Relaxed surfaces of Sr4HfO6 (R-3c)

Miller indices refer to the conventional cell with roughly a = 9.8 Å, c = 12.0 Å. A slab's termination, or an adsorbate's site, needn't be the most stable one. Unless it was free, the lattice is the bulk crystal's, which may come from another functional.

A (11-20) slab (6 Hf, 36 O and 24 Sr atoms), relaxed in r2SCAN:
66
Lattice="7.0111 0 0 -0.0268 9.9057 0 0 0 28.869" pbc="T T F"
O 0.48 6.07 7.841
O 2.985 8.788 7.841
Sr 0.93 0.742 7.942
Sr 2.562 4.211 7.942
Sr 5.238 7.429 8.257
O 3.068 1.867 8.544
O 0.424 3.085 8.544
O 4.834 4.958 8.825
O 5.642 9.901 8.825
Sr 5.252 2.476 9.385
Hf 6.895 4.956 9.404
Sr 1.733 7.429 9.389
Hf 3.582 9.903 9.404
O 1.908 5.032 10.137
O 1.558 9.826 10.137
O 6.564 6.746 10.47
O 3.912 8.112 10.47
Sr 1.746 2.476 10.935
O 4.146 1.112 11.137
O 6.358 3.84 11.137
Sr 4.218 5.636 11.274
Sr 6.259 9.223 11.274
Sr 0.719 5.659 12.623
Sr 2.746 9.199 12.623
O 0.524 1.158 12.755
O 2.968 3.795 12.755
Sr 5.252 2.476 12.992
O 3.103 6.724 13.364
O 0.363 8.134 13.364
O 5.489 5.049 13.795
O 4.987 9.81 13.795
Hf 0 0 14.434
Hf 3.492 4.953 14.434
Sr 5.238 7.429 14.406
Sr 1.746 2.476 14.463
O 1.997 0.096 15.074
O 1.495 4.857 15.074
O 6.622 1.771 15.505
O 3.882 3.181 15.505
Sr 1.733 7.429 15.877
O 4.017 6.11 16.114
O 6.46 8.748 16.114
Sr 4.238 0.706 16.246
Sr 6.265 4.246 16.246
Sr 0.725 0.683 17.595
Sr 2.767 4.27 17.595
O 0.627 6.065 17.732
O 2.839 8.793 17.732
Sr 5.238 7.429 17.934
O 3.072 1.793 18.399
O 0.42 3.159 18.399
O 5.427 0.079 18.732
O 5.077 4.874 18.732
Hf 3.403 0.003 19.464
Sr 5.252 2.476 19.48
Hf 0.089 4.95 19.464
Sr 1.733 7.429 19.484
O 1.342 0.005 20.044
O 2.15 4.948 20.044
O 6.56 6.82 20.325
O 3.916 8.038 20.325
Sr 1.746 2.476 20.612
Sr 4.423 5.695 20.927
Sr 6.054 9.164 20.927
O 3.999 1.118 21.028
O 6.504 3.835 21.028

A (12-32) slab (8 Hf, 48 O and 32 Sr atoms), relaxed in r2SCAN:
88
Lattice="9.9057 0 0 -0.019 12.1513 0 0 0 26.8527" pbc="T T F"
Sr 7.519 3.238 7.138
O 9.603 2.443 7.997
O 8.508 5.278 7.971
Sr 0.415 7.008 8.145
O 5.794 2.214 8.181
O 1.565 4.877 8.215
Sr 2.142 1.88 8.497
O 1.023 11.875 8.787
Sr 5.892 12.119 8.813
O 8.065 11.163 8.994
Hf 9.793 4.101 9.108
O 1.7 8.917 9.165
Hf 9.77 10.195 9.213
O 8.782 8.4 9.505
Sr 4.231 8.19 9.779
O 4.972 5.715 10.029
Sr 7.477 6.251 9.985
Sr 9.112 1.114 10.166
O 8.164 3.509 10.281
Sr 2.554 5.113 10.343
O 1.211 3.022 10.433
Sr 2.495 11.037 10.401
O 3.777 1.058 10.457
Sr 5.774 3.058 10.473
O 0.112 5.814 10.489
O 4.877 10.479 10.483
O 6.689 0.648 11.008
O 0.09 10.523 11.136
Sr 7.324 9.944 11.325
Sr 0.703 7.938 11.642
O 6.043 7.857 11.588
O 3.151 7.268 11.69
Hf 4.887 0.018 11.919
Hf 4.914 6.072 12.088
Sr 9.201 4.263 12.438
O 6.716 5.105 12.368
Sr 2.452 2.221 12.476
O 3.744 4.446 12.499
O 9.861 1.345 12.779
O 3.117 11.45 12.769
O 4.987 1.619 13.192
Sr 7.444 0.952 13.282
Sr 4.196 9.116 13.319
O 6.015 11.042 13.271
Sr 0.681 11.119 13.533
Sr 7.358 7.13 13.571
O 8.768 9.192 13.582
O 9.815 6.464 13.661
O 4.941 6.737 14.074
O 1.759 8.784 14.083
O 1.152 3.637 14.354
Sr 5.601 3.82 14.415
Sr 2.444 5.861 14.377
O 8.086 2.977 14.485
Hf 9.887 2.011 14.765
Hf 0.009 8.064 14.933
Sr 4.193 0.145 15.211
O 1.745 0.815 15.162
O 8.759 0.226 15.264
Sr 7.459 10.29 15.528
O 4.786 9.711 15.716
O 8.113 7.435 15.845
O 4.784 2.269 16.363
Sr 9.028 5.025 16.379
O 3.685 5.061 16.419
O 1.119 7.025 16.396
O 0 9.755 16.37
Sr 2.342 2.97 16.51
Sr 2.382 9.197 16.452
O 6.637 4.574 16.572
Sr 5.69 6.969 16.686
O 9.83 2.367 16.823
Sr 7.324 1.831 16.868
Sr 0.646 12.044 17.074
O 6.001 11.834 17.348
Hf 5.013 10.039 17.64
Hf 5.009 3.982 17.745
O 3.177 11.317 17.688
O 6.717 9.071 17.858
Sr 8.891 8.115 18.04
O 3.854 8.359 18.066
Sr 2.754 6.203 18.356
O 3.331 3.205 18.638
Sr 4.481 1.074 18.708
O 9.007 5.869 18.671
O 6.293 2.805 18.881
O 5.199 5.64 18.855
Sr 7.282 4.844 19.715

A (10-11) slab (4 Hf, 24 O and 16 Sr atoms), relaxed in r2SCAN with the first 16 atoms held:
44
Lattice="7.0111 0 0 -0.0134 7.0111 0 0 0 28.668" pbc="T T F"
Hf 3.479 3.485 11.957
O 1.479 2.963 12.342
O 3.088 5.485 12.479
Sr 6.235 1.731 12.708
O 0.351 6.466 13.462
Sr 2.73 0.727 13.709
Sr 5.225 5.235 13.709
O 3.998 3.096 13.957
Sr 1.719 4.231 14.711
O 4.984 0.36 14.94
O 0.492 1.974 15.076
Hf 6.971 6.984 15.462
O 6.452 4.983 15.848
O 1.96 6.597 15.984
Sr 5.225 2.726 16.213
O 2.946 3.862 16.967
Sr 1.496 4.327 7.984
O 0.474 2.101 8.273
O 4.876 0.766 8.402
O 6.325 5.168 8.542
Hf 6.738 0.179 8.632
O 1.735 6.446 9.08
Sr 5.301 3.004 9.185
O 2.982 3.835 9.899
Sr 1.911 1.609 10.133
Sr 4.123 6.238 10.15
O 6.632 0.442 10.584
Sr 0.726 5.281 11.281
O 3.901 1.492 11.541
O 5.471 4.057 11.52
Sr 1.762 1.75 17.148
Sr 4.237 6.173 17.207
O 6.598 0.479 17.417
Sr 0.682 5.173 18.166
O 3.839 1.416 18.356
O 5.538 3.931 18.585
Hf 3.472 3.434 19.105
O 1.518 2.774 19.395
Sr 6.159 1.582 19.522
O 3.405 5.446 19.649
O 0.24 6.54 20.295
Sr 2.507 0.582 20.406
O 4.275 2.724 20.824
Sr 5.567 4.926 20.811

A (01-12) slab (6 Hf, 36 O and 24 Sr atoms), relaxed in r2SCAN with the first 30 atoms held:
66
Lattice="7.0111 0 0 0 9.9247 0 0 0 30.2586" pbc="T T F"
O 3.088 6.009 11.958
O 6.594 8.878 11.958
Sr 1.719 0 12.653
Sr 5.225 1.418 12.653
Sr 1.719 3.544 12.653
Sr 5.225 4.962 12.653
O 0.351 6.009 13.347
O 3.856 8.878 13.347
O 2.946 1.689 13.989
O 6.452 3.273 13.989
Sr 2.716 6.734 14.422
Sr 6.222 8.153 14.422
O 4.971 5.605 15.033
O 1.465 9.282 15.033
Hf 3.465 0 15.129
Hf 6.971 4.962 15.129
O 5.465 0.643 15.225
O 1.96 4.32 15.225
Sr 0.709 1.772 15.837
Sr 4.214 3.19 15.837
O 0.479 6.651 16.27
O 3.984 8.236 16.27
O 3.075 1.046 16.911
O 6.58 3.916 16.911
Sr 5.211 0 17.606
Sr 1.706 4.962 17.606
Sr 5.211 6.38 17.606
Sr 1.706 8.507 17.606
O 0.337 1.046 18.3
O 3.843 3.916 18.3
Sr 5.475 6.285 8.165
Sr 1.97 8.602 8.165
O 0.833 0.961 8.53
O 4.339 4.002 8.53
O 3.322 6.779 8.972
O 6.827 8.108 8.972
Sr 2.883 1.831 9.604
Sr 6.388 3.131 9.604
O 5.048 0.641 10.046
O 1.543 4.321 10.046
Hf 3.438 4.965 10.063
Hf 6.943 9.922 10.063
O 5.586 5.685 10.403
O 2.081 9.202 10.403
Sr 0.782 6.756 11.02
Sr 4.288 8.131 11.02
O 0.504 1.668 11.317
O 4.01 3.294 11.317
O 2.969 6.677 18.922
O 6.474 8.21 18.922
Sr 2.694 1.747 19.513
Sr 6.2 3.216 19.513
O 4.926 0.577 19.911
O 1.42 4.385 19.911
Hf 6.863 0.051 20.107
Hf 3.358 4.912 20.107
O 5.47 5.663 20.351
O 1.964 9.224 20.351
Sr 0.755 6.815 20.6
Sr 4.26 8.072 20.6
O 0.574 1.557 21.234
O 4.079 3.405 21.234
O 3.109 6.181 21.831
O 6.615 8.706 21.831
Sr 4.984 5.003 22.559
Sr 1.478 9.884 22.559

A (01-12) slab (6 Hf, 36 O and 24 Sr atoms), relaxed in r2SCAN:
66
Lattice="7.0111 0 0 0 9.9247 0 0 0 30.2586" pbc="T T F"
Sr 1.725 8.982 7.816
Sr 1.923 3.459 8.048
O 0.73 6.491 8.589
O 3.829 8.578 8.58
O 2.562 1.323 8.688
O 6.834 3.416 8.932
Sr 6.125 8.129 9.805
Sr 2.874 6.715 9.928
Hf 7.007 5.098 9.992
Hf 3.476 0.092 10.073
O 1.45 9.186 10.142
O 2.184 4.317 10.212
O 5.118 5.716 10.187
O 5.407 0.718 10.327
Sr 0.674 1.743 10.78
Sr 4.425 3.247 10.908
O 4.038 8.337 11.414
O 0.599 6.595 11.46
O 3.029 1.175 11.809
O 6.654 3.897 11.826
Sr 1.736 4.806 12.6
Sr 5.14 0.114 12.697
Sr 5.333 6.372 12.737
Sr 1.738 8.494 12.673
O 0.331 1.082 13.37
O 3.949 3.87 13.383
O 2.964 6.599 13.945
O 6.415 8.274 13.98
Sr 2.684 1.797 14.435
Sr 6.229 3.185 14.44
O 1.481 4.275 15.011
Hf 6.984 0 15.129
O 4.972 0.665 15.093
Hf 3.479 4.962 15.129
O 5.476 5.65 15.247
O 1.986 9.26 15.165
Sr 0.729 6.74 15.818
Sr 4.273 8.128 15.824
O 0.543 1.651 16.279
O 3.993 3.326 16.313
O 3.008 6.055 16.875
O 6.627 8.843 16.888
Sr 1.625 3.552 17.522
Sr 5.22 1.431 17.586
Sr 1.818 9.81 17.561
Sr 5.221 5.119 17.658
O 0.303 6.027 18.433
O 3.929 8.75 18.449
O 2.919 1.588 18.844
O 6.358 3.329 18.799
Sr 2.532 6.678 19.351
Sr 6.283 8.182 19.478
O 1.551 9.207 19.932
O 4.773 5.607 20.047
O 5.507 0.739 20.117
O 1.839 4.209 20.072
Hf 3.482 9.833 20.185
Sr 4.084 3.21 20.331
Hf 6.961 4.827 20.267
Sr 0.833 1.796 20.453
O 0.123 6.508 21.327
O 4.396 8.602 21.571
O 3.128 1.347 21.679
O 6.228 3.433 21.67
Sr 5.034 6.466 22.21
Sr 5.232 0.942 22.442

A (21-34) slab (10 Hf, 60 O and 40 Sr atoms), relaxed in r2SCAN:
110
Lattice="7.0111 0 0 0.0268 22.1838 0 0 0 26.5176" pbc="T T F"
O 0.834 13.049 8.075
Sr 2.331 17.238 8.298
Sr 1.229 8.024 8.396
Sr 1.95 4.094 8.492
O 3.36 6.869 8.545
O 0.173 16.937 8.533
O 2.72 1.951 8.678
Sr 5.372 5.55 8.668
O 1.989 10.348 8.73
O 5.168 11.571 8.73
Sr 3.173 13.041 8.84
Sr 4.327 9.309 8.913
Hf 0.15 11.451 8.901
O 3.881 15.408 8.937
O 1.488 21.492 8.864
Hf 3.363 22.168 8.945
O 6.759 3.652 9.134
O 4.043 20.161 9.115
O 5.23 0.747 9.421
Sr 6.611 14.824 9.38
Sr 5.416 18.037 9.583
O 6.636 9.289 9.732
O 0.459 6.293 9.794
Sr 0.519 1.239 9.904
Sr 1.927 19.907 10.612
O 2.963 17.566 10.675
O 0.384 12.048 10.752
Sr 4.186 2.42 10.904
O 2.052 3.971 10.888
O 1.513 14.981 10.878
Hf 3.455 15.584 10.936
Sr 5.408 21.128 10.927
O 3.12 0.053 10.957
Hf 7.013 4.456 11.032
O 5.058 5.212 10.965
Sr 2.833 6.329 11.198
O 3.797 8.851 11.191
Sr 1.605 10.033 11.181
O 3.986 13.473 11.283
O 5.471 16.144 11.398
O 6.654 19.042 11.409
Sr 6.24 7.581 11.785
Sr 5.206 11.372 11.766
O 6.524 2.836 12.105
O 0.422 21.764 12.253
Sr 0.77 16.905 12.355
Sr 1.759 13.296 12.616
O 0.487 5.523 12.754
O 1.471 8.364 12.95
O 2.916 10.917 13.103
O 3.166 15.688 13.098
Sr 4.226 18.062 13.131
Sr 5.294 14.532 13.181
O 2.002 19.385 13.157
Sr 1.664 3.262 13.336
Hf 3.479 8.897 13.259
Hf 6.998 19.989 13.259
O 3.792 2.107 13.419
O 4.042 6.877 13.414
O 4.982 20.593 13.361
Sr 2.758 21.916 13.386
O 5.486 9.431 13.568
O 6.471 12.272 13.763
Sr 5.199 4.499 13.901
Sr 6.188 0.889 14.162
O 6.562 18.214 14.265
O 0.433 14.959 14.413
Sr 0.718 10.214 14.732
Sr 1.752 6.422 14.751
O 1.487 1.651 15.119
O 0.33 20.937 15.109
O 2.972 4.322 15.235
Sr 5.353 7.762 15.337
O 3.16 8.943 15.326
Sr 4.124 11.466 15.319
Hf 6.956 13.338 15.486
Hf 3.502 2.211 15.581
O 5.444 2.814 15.64
O 1.9 12.583 15.553
O 4.906 13.824 15.63
Sr 2.772 15.375 15.614
O 3.837 17.741 15.56
Sr 1.577 18.851 15.591
O 3.994 0.229 15.842
O 6.574 5.747 15.766
Sr 5.057 20.071 15.906
Sr 6.439 16.556 16.613
O 6.499 11.501 16.723
O 0.321 8.506 16.785
Sr 1.569 21.941 16.935
Sr 0.347 2.97 17.137
O 1.728 17.048 17.096
O 0.198 14.143 17.383
O 2.941 19.817 17.403
O 3.077 2.386 17.581
Hf 6.807 6.343 17.617
Sr 2.63 8.485 17.604
Hf 3.622 17.81 17.573
Sr 3.785 4.754 17.678
O 5.496 18.486 17.654
O 1.789 6.224 17.788
O 4.968 7.447 17.788
Sr 1.586 12.245 17.849
O 4.238 15.843 17.84
O 6.784 0.857 17.985
O 3.598 10.926 17.972
Sr 5.008 13.701 18.026
Sr 5.729 9.77 18.122
Sr 4.626 0.556 18.22
O 6.123 4.746 18.443

A (22-43) slab (10 Hf, 60 O and 40 Sr atoms), relaxed in r2SCAN with the first 44 atoms held:
110
Lattice="9.9057 0 0 4.9339 16.4554 0 0 0 26.6348" pbc="T T F"
Hf 9.868 14.953 11.4
Sr 12.349 9.717 11.929
O 4.824 9.03 11.978
Sr 9.162 11.747 12.08
O 6.063 6.231 12.21
O 8.085 14.171 12.195
O 3.776 11.769 12.322
Sr 2.453 0.528 12.382
O 3.141 5.592 12.361
Sr 10.583 6.404 12.382
O 9.968 9.241 12.426
Sr 9.172 2.558 12.533
Hf 4.924 4.481 12.457
Sr 7.396 8.434 12.533
O 14.72 16.176 12.488
O 6.707 3.37 12.554
O 11.007 13.648 12.592
O 3.785 2.73 12.705
O 6.698 11.246 12.719
Sr 5.621 13.67 12.834
O 9.958 16.387 12.936
Sr 12.339 15.7 12.986
Hf 4.915 10.464 13.514
Sr 7.396 5.228 14.043
O 9.777 4.541 14.093
Sr 4.209 7.258 14.194
O 1.111 1.742 14.324
O 3.132 9.682 14.309
O 8.729 7.28 14.437
O 8.094 1.102 14.475
Sr 5.63 1.915 14.496
O 5.015 4.752 14.541
Sr 12.339 12.494 14.496
Sr 2.443 3.945 14.647
O 9.768 11.687 14.602
Sr 9.153 14.524 14.647
Hf 14.811 16.447 14.571
O 6.054 9.158 14.706
O 6.688 15.336 14.668
O 11.651 6.757 14.834
O 13.672 14.696 14.819
Sr 10.573 9.181 14.949
Sr 7.387 11.211 15.1
O 5.006 11.897 15.05
Sr 7.416 2.495 7.411
O 9.656 1.641 7.823
O 5.637 1.235 8.067
Sr 2.155 0.936 8.25
O 9.751 8.907 8.19
O 13.029 14.43 8.248
O 5.975 15.237 8.216
O 8.548 4.533 8.284
Sr 10.834 15.415 8.323
Sr 12.708 9.611 8.409
O 6.745 12.344 8.379
Hf 4.872 13.459 8.364
O 1.593 4.034 8.51
Sr 7.308 8.305 8.526
Sr 9.058 11.524 8.491
Sr 10.34 6.128 8.692
O 3.842 11.667 8.674
O 5.005 8.647 8.895
Hf 9.838 3.079 9.193
O 9.777 13.501 9.789
Sr 7.391 14.238 9.805
Sr 14.059 16.346 9.796
O 8.065 2.327 10.081
O 11.007 10.725 10.11
O 8.083 10.08 10.18
Sr 5.658 10.874 10.232
O 8.756 16.245 10.179
O 11.687 7.862 10.259
Hf 9.867 8.969 10.261
O 5.009 13.659 10.331
O 1.146 1.747 10.353
O 4.96 4.35 10.397
O 8.646 7.279 10.374
Sr 12.347 12.933 10.383
Sr 5.68 1.722 10.532
Sr 7.47 4.871 10.47
Sr 4.292 7.026 10.554
O 11.662 15.69 10.61
Sr 2.539 3.778 10.686
O 9.986 4.508 10.884
Hf 9.88 5.92 15.678
O 5.12 0.045 16.011
Sr 8.814 2.843 16.214
O 7.926 5.316 16.357
Sr 5.812 14.082 16.423
Sr 3.981 9.799 16.539
Sr 7.659 7.978 16.592
O 11.696 10.832 16.633
Hf 9.964 11.813 16.582
O 10.902 13.644 16.578
O 9.816 0.128 16.663
O 3.87 2.85 16.706
O 10.919 4.45 16.717
O 8.745 10.173 16.718
O 8.125 13.095 16.726
Sr 12.362 15.768 16.732
O 4.426 7.341 16.848
O 6.595 2.464 16.924
Sr 5.538 4.671 16.879
Sr 1.821 1.636 17.025
O 10.051 7.378 17.057
Sr 2.286 6.498 17.477
Hf 5.026 1.25 17.56
O 3.298 0.384 18.247
Sr 9.337 14.768 18.247
O 11.028 16.403 18.624

A (31-42) slab (10 Hf, 60 O and 40 Sr atoms), relaxed in r2SCAN with the first 46 atoms held:
110
Lattice="7.0111 0 0 -0.0536 22.1583 0 0 0 28.3153" pbc="T T F"
Hf 6.984 4.411 11.939
Hf 3.452 15.49 11.939
Sr 1.733 1.562 12.098
O 2.946 8.576 12.137
O 3.843 13.429 12.077
Sr 2.689 20.08 12.256
O 0.324 18.794 12.424
O 1.452 15.117 12.471
O 1.973 4.209 12.557
O 6.465 2.635 12.939
Sr 0.709 10.266 12.89
Sr 1.719 6.625 13.048
Sr 5.198 17.705 13.048
Sr 6.208 14.064 13.207
O 0.452 21.695 13.158
O 4.944 20.121 13.54
O 5.465 9.213 13.626
O 6.594 5.536 13.673
Sr 4.228 4.25 13.841
Sr 5.238 0.61 13.999
O 3.075 10.901 14.02
O 3.971 15.754 13.96
Hf 3.465 8.84 14.158
Hf 6.944 19.919 14.158
O 3.856 6.778 14.295
Sr 1.692 17.069 14.316
O 2.96 1.925 14.355
Sr 2.703 13.429 14.475
O 0.337 12.143 14.642
O 1.465 8.466 14.689
O 1.933 19.717 14.775
Sr 0.722 3.615 15.109
O 6.425 18.143 15.157
Sr 5.211 11.054 15.267
Sr 1.679 22.133 15.267
Sr 6.222 7.413 15.425
O 0.465 15.044 15.377
O 5.479 2.562 15.845
O 4.957 13.47 15.758
O 6.553 21.043 15.891
Sr 4.188 19.758 16.059
O 3.088 4.25 16.239
O 3.984 9.103 16.179
Sr 5.198 16.117 16.217
Hf 3.479 2.189 16.376
Hf 6.957 13.268 16.376
O 2.434 22.016 7.815
Sr 1.364 20.016 8.507
Sr 0.789 1.318 8.69
O 0.291 12.865 8.944
O 5.519 0.327 9.222
O 6.67 18.587 9.434
O 4.714 11.83 9.488
Hf 3.476 22.089 9.52
Sr 4.433 17.782 9.624
Sr 5.46 14.132 9.71
O 3.527 19.991 9.742
O 3.022 2.033 9.781
Sr 2.447 13.021 9.75
O 3.235 15.424 9.844
Hf 6.635 11.269 9.961
Sr 1.508 8.448 10.077
Sr 2.638 4.346 10.221
O 0.419 3.221 10.311
O 1.351 21.744 10.302
O 6.332 9.241 10.479
O 1.662 10.788 10.456
Sr 5.214 2.167 10.79
O 0.703 6.238 10.938
Sr 0.797 17.007 10.85
Sr 6.198 20.773 11.026
O 4.941 4.758 11.359
O 5.55 15.928 11.393
O 4.044 0.159 11.68
Sr 4.035 10.952 11.7
O 6.391 12.017 11.728
Sr 5.356 7.318 11.805
O 3.11 17.581 11.824
O 3.821 0.099 16.492
Sr 1.575 10.361 16.51
O 0.54 5.662 16.588
Sr 2.895 6.727 16.616
O 2.886 17.52 16.635
O 1.38 1.751 16.922
O 1.99 12.921 16.956
Sr 0.679 19.065 17.29
O 6.228 11.441 17.378
Sr 6.133 0.673 17.465
Sr 1.717 15.512 17.525
O 0.599 8.438 17.836
O 5.268 6.891 17.86
O 6.512 14.458 18.004
O 5.526 18.093 18.014
Sr 4.293 13.333 18.095
Sr 5.422 9.231 18.239
Hf 0.296 6.41 18.355
O 3.696 2.255 18.471
O 3.909 15.646 18.535
Sr 1.47 3.547 18.605
Sr 4.484 4.658 18.565
O 3.35 19.846 18.573
Sr 2.444 22.056 18.691
O 2.217 5.849 18.827
Hf 3.401 17.748 18.795
O 0.207 21.251 18.881
O 1.411 17.352 19.094
O 6.639 4.814 19.372
Sr 6.142 16.361 19.626
Sr 5.513 19.821 19.808
O 4.443 17.821 20.5

A (21-31) slab (8 Hf, 48 O and 32 Sr atoms), relaxed in r2SCAN with the first 41 atoms held:
88
Lattice="7.0111 0 0 -0.0402 15.6653 0 0 0 29.5865" pbc="T T F"
Sr 6.249 0.321 11.966
Hf 6.984 6.252 12.079
Sr 0.709 12.182 12.191
O 4.011 2.101 12.473
Sr 1.733 3.454 12.639
O 1.973 6.139 12.719
Sr 1.719 8.601 12.863
O 5.465 11.244 13.068
O 3.075 12.971 13.22
O 6.465 4.635 13.319
Sr 2.703 15.537 13.311
O 6.594 7.61 13.636
Hf 3.465 10.949 13.648
O 0.337 14.289 13.66
O 0.506 1.599 13.976
Sr 4.228 6.362 13.984
O 3.856 8.928 14.076
O 1.465 10.655 14.227
Sr 5.211 13.298 14.432
O 4.998 0.094 14.576
Sr 5.238 2.78 14.656
O 2.96 4.133 14.822
Sr 6.222 9.717 15.104
Hf 6.957 15.647 15.216
Sr 0.722 5.912 15.329
O 3.984 11.496 15.611
Sr 1.706 12.849 15.777
O 1.946 15.535 15.856
Sr 1.733 2.331 16.001
O 5.479 4.975 16.206
O 3.088 6.701 16.357
Sr 2.716 9.268 16.449
O 6.439 14.031 16.457
O 6.607 1.341 16.773
Hf 3.479 4.68 16.785
O 0.351 8.019 16.797
Sr 4.241 0.092 17.122
O 0.479 10.994 17.114
O 3.87 2.658 17.213
O 1.479 4.385 17.365
Sr 5.225 7.029 17.57
O 0.172 14.272 7.944
Sr 5.345 0.002 8.289
O 2.951 1.105 8.554
O 4.632 13.31 8.587
Sr 2.367 14.413 8.655
Hf 6.534 12.816 9.17
Sr 0.926 2.734 9.278
Sr 1.434 10 9.643
O 1.571 12.367 9.708
O 5.59 1.773 9.915
O 6.243 10.84 9.878
O 3.063 3.653 10.228
Sr 2.658 5.98 10.399
Hf 3.436 1.475 10.493
O 0.438 4.833 10.619
O 0.671 7.919 10.834
Sr 3.968 12.698 10.911
O 6.294 13.71 10.862
O 3.711 15.205 10.926
O 1.48 1.41 11.129
Sr 5.255 3.86 11.2
O 4.945 6.491 11.466
Sr 5.324 9.139 11.513
O 2.943 10.348 11.623
O 5.015 9.497 17.734
Sr 5.213 12.282 17.811
O 2.936 13.673 18.012
Sr 6.174 3.335 18.101
Hf 0.035 9.405 18.434
Sr 0.726 15.27 18.441
Sr 1.696 6.705 18.69
O 3.831 5.14 18.764
O 2.117 9.192 18.919
Sr 1.78 11.802 19.16
O 5.573 14.422 19.301
Sr 2.548 2.798 19.419
O 6.531 7.741 19.475
O 3.452 0.585 19.617
O 0.328 1.979 19.679
O 6.589 10.827 19.848
Sr 4.369 9.687 20.056
Hf 3.449 14.193 20.142
O 3.962 12.083 20.164
O 1.459 13.849 20.473
Sr 5.621 0.707 20.826
Sr 6.196 12.919 21.152
O 4.496 14.512 21.808

A (01-11) slab (10 Hf, 60 O and 40 Sr atoms), relaxed in r2SCAN with the first 36 atoms held:
110
Lattice="9.9247 0 0 -4.9623 14.8586 0 0 0 27.2001" pbc="T T F"
O 1.689 2.479 11.581
Hf 0 13.163 11.847
O 3.273 8.989 12.114
Sr 3.19 14.106 12.265
Sr 0 4.082 12.432
Sr 3.544 4.082 12.432
O -1.046 6.328 12.374
O -0.643 11.246 12.423
O 4.32 11.776 12.44
O 8.878 1.835 12.489
Sr -1.772 8.916 12.598
O -1.689 14.033 12.75
Hf 4.962 9.858 13.016
O 1.689 5.684 13.282
Sr 1.772 10.8 13.433
O 6.009 3.023 13.543
Sr 1.418 0.776 13.6
Sr 4.962 0.776 13.6
O 5.605 7.941 13.592
O 0.643 8.471 13.608
O 1.046 13.389 13.658
Sr 6.734 5.611 13.767
O -3.273 10.728 13.918
Hf 0 6.553 14.184
O 3.273 2.379 14.451
Sr 3.19 7.495 14.602
O 3.916 14.576 14.711
O -0.643 4.635 14.76
O 4.32 5.166 14.777
O 3.916 10.084 14.826
Sr -1.418 12.33 14.769
Sr 4.962 12.33 14.769
Sr 8.153 2.306 14.935
O -1.689 7.423 15.087
Hf 4.962 3.248 15.353
O -3.273 13.932 15.619
O -1.072 9.537 7.671
O 3.728 4.788 7.83
Sr 8.606 2.811 8.049
Sr 3.225 7.012 8.111
O 0.431 6.278 8.332
Hf 0.084 8.209 8.493
O 3.193 12.831 8.454
Sr 5.273 13.728 8.548
O 6.795 4.045 8.714
O 1.064 1.555 8.855
O 5.541 6.971 8.95
Sr 6.708 9.356 8.887
O 1.792 9.024 9.018
Sr 1.557 14.195 9.139
Sr 1.886 3.998 9.196
O 5.929 11.583 9.231
Hf 5.047 4.75 9.304
O 8.19 1.057 9.595
Sr -0.13 11.027 9.594
Sr -1.827 5.825 10.001
Sr 3.545 11.016 9.987
O -0.944 13.237 9.984
O -0.551 3.651 10.119
O 4.306 3.049 10.172
O -0.868 8.364 10.197
Sr 3.214 0.823 10.347
O 3.146 5.873 10.38
Hf 0.011 1.557 10.623
O 1.613 12.277 10.918
Sr 6.708 2.604 11.132
O -4.379 14.526 11.084
Sr 4.937 7.31 11.25
O 6.003 5.147 11.281
O 6.113 9.549 11.289
O 5.722 0.253 11.352
Sr 1.468 7.484 11.41
Sr -3.229 12.232 11.433
O 5.672 1.294 15.848
Sr 1.713 4.144 15.759
Sr 6.37 8.934 15.773
O 1.128 6.883 15.927
Sr -0.047 9.028 15.916
O 0.653 1.869 15.972
O 0.947 11.305 15.96
Sr 1.815 13.905 16.16
O 6.581 4.144 16.275
Hf 9.89 0.02 16.65
Sr 3.12 0.833 16.767
O -1.847 10.653 16.879
O 4.112 8.019 16.976
O 4.366 12.854 17.033
O 4.017 3.219 17.213
Sr -1.443 5.428 17.227
O 8.224 0.87 17.381
O -0.617 13.49 17.446
Sr 3.24 10.84 17.474
Sr 4.825 5.404 17.556
Hf -0.017 11.446 17.76
O 0.908 4.797 17.956
Sr 6.498 2.332 18.059
Sr -3.246 12.567 18.091
O 6.737 7.42 18.217
O 1.241 0.179 18.251
Sr 1.679 6.992 18.326
O 0.362 9.397 18.274
Sr 0.154 2.645 18.625
Hf 4.995 8.181 18.695
O 1.567 12.239 18.697
O 8.052 3.729 18.843
O 5.394 10.111 18.852
Sr -1.931 9.463 19.159
O 3.823 6.875 19.525
O -1.25 11.729 19.523
Sr 0.074 13.557 19.794
